Relaxed surfaces of NaScTe2 (R-3m)

Miller indices refer to the conventional cell with roughly a = 4.2 Å, c = 21.8 Å. A slab's termination, or an adsorbate's site, needn't be the most stable one. Unless it was free, the lattice is the bulk crystal's, which may come from another functional.

A (10-14) slab (5 Na, 5 Sc and 10 Te atoms), relaxed in r2SCAN+rVV10:
20
Lattice="4.2127 0 0 0 8.8554 0 0 0 27.3133" pbc="T T F"
Te 0 5.273 7.298
Na 2.106 2.859 7.496
Te 0 0.368 7.634
Sc 2.106 7.166 7.83
Na 0 4.835 10.48
Sc 0 0.449 10.598
Te 2.106 7.225 10.631
Te 2.106 2.471 10.701
Te 0 0.385 13.556
Sc 2.106 2.424 13.657
Na 2.106 6.851 13.657
Te 0 4.462 13.758
Te 2.106 2.377 16.612
Sc 0 4.398 16.716
Te 2.106 6.478 16.682
Na 0 0.012 16.833
Sc 2.106 6.537 19.484
Te 0 4.479 19.68
Na 2.106 1.988 19.817
Te 0 8.43 20.015

A (10-17) slab (14 Na, 14 Sc and 28 Te atoms), relaxed in r2SCAN+rVV10:
56
Lattice="8.4254 0 0 -2.1064 11.2793 0 0 0 31.6542" pbc="T T F"
Na 6.317 10.836 7.624
Te 0.032 8.834 8.196
Te 4.18 8.833 8.198
Te -0.004 4.971 8.948
Te 4.216 4.992 8.955
Sc 2.103 6.938 8.978
Sc 6.322 6.968 8.982
Na 2.14 2.861 9.868
Na 6.286 2.857 9.869
Te 0 0.529 10.528
Te 4.213 0.502 10.526
Sc 0.018 9.804 10.974
Sc 4.194 9.803 10.973
Te 2.105 7.812 11.644
Te 6.321 7.832 11.647
Na -0.007 5.476 12.137
Na 4.22 5.486 12.152
Te 2.106 3.261 12.985
Te 6.319 3.259 12.986
Sc 0.001 1.273 13.435
Sc 4.212 1.25 13.392
Te -0.006 10.538 13.829
Te 4.219 10.538 13.829
Na 2.107 8.285 14.723
Na 6.319 8.281 14.724
Te 0.001 5.996 15.382
Te 4.212 6.003 15.391
Sc 2.117 3.997 15.827
Sc 6.309 3.998 15.828
Te -0.001 1.999 16.272
Te 4.213 1.992 16.264
Na 0 10.993 16.93
Na 4.212 10.989 16.931
Te 2.1 8.736 17.825
Te 6.325 8.736 17.825
Sc -0.001 6.722 18.219
Sc 4.214 6.745 18.262
Te 2.106 4.736 18.668
Te 6.32 4.734 18.669
Na 0.007 2.519 19.517
Na 4.206 2.509 19.502
Te 2.105 0.163 20.007
Te 6.321 0.182 20.01
Sc 2.125 9.471 20.681
Sc 6.301 9.47 20.68
Te 0 7.466 21.126
Te 4.213 7.493 21.128
Na 2.14 5.138 21.785
Na 6.286 5.134 21.786
Sc 2.103 1.027 22.672
Sc 6.323 1.057 22.676
Te 0.004 3.024 22.706
Te 4.209 3.003 22.699
Te 2.139 10.442 23.456
Te 6.287 10.441 23.458
Na 0.002 8.438 24.03

A (0001) slab (4 Na, 4 Sc and 8 Te atoms), relaxed in r2SCAN+rVV10:
16
Lattice="4.2127 0 0 0 7.2966 0 0 0 29.6995" pbc="T T F"
Na 0 0.022 7.924
Te 0 2.496 9.485
Te 2.106 6.019 9.502
Sc 2.106 1.239 11.111
Sc 0 4.843 11.186
Te 0 0.006 12.779
Te 2.106 3.643 12.818
Na 2.106 6.11 14.833
Na 0 2.402 14.866
Te 2.106 1.21 16.92
Te 0 4.869 16.882
Sc 2.106 3.67 18.514
Sc 0 7.273 18.588
Te 0 2.494 20.197
Te 2.106 6.017 20.214
Na 2.106 1.194 21.775

A (10-11) slab (8 Na, 8 Sc and 16 Te atoms), relaxed in r2SCAN+rVV10:
32
Lattice="7.7892 0 0 2.2784 8.1115 0 0 0 29.3001" pbc="T T F"
Na 2.558 8.063 7.657
Te 2.891 1.38 8.169
Te 3.96 5.441 8.194
Sc 5.952 7.053 9.445
Sc 4.807 3.05 9.451
Te 6.165 0.465 10.099
Te 7.272 4.512 10.12
Na 1.151 1.917 10.83
Na 2.245 5.885 10.857
Te 3.774 3.305 12.043
Te 4.912 7.383 12.032
Sc 6.187 4.833 12.841
Sc 5.052 0.762 12.868
Te 7.354 2.312 13.753
Te 8.499 6.362 13.753
Na 3.417 7.793 14.644
Na 2.279 3.734 14.656
Te 3.852 1.104 15.547
Te 4.986 5.165 15.547
Sc 6.155 2.654 16.432
Sc 7.298 6.694 16.459
Te 7.433 0.11 17.257
Te 8.573 4.144 17.268
Na 3.451 5.643 18.443
Na 2.266 1.499 18.47
Te 5.042 2.95 19.201
Te 6.213 7.016 19.18
Sc 6.399 0.366 19.849
Sc 7.533 4.474 19.855
Te 8.316 2.035 21.131
Te 1.736 6.086 21.106
Na 3.138 3.464 21.643
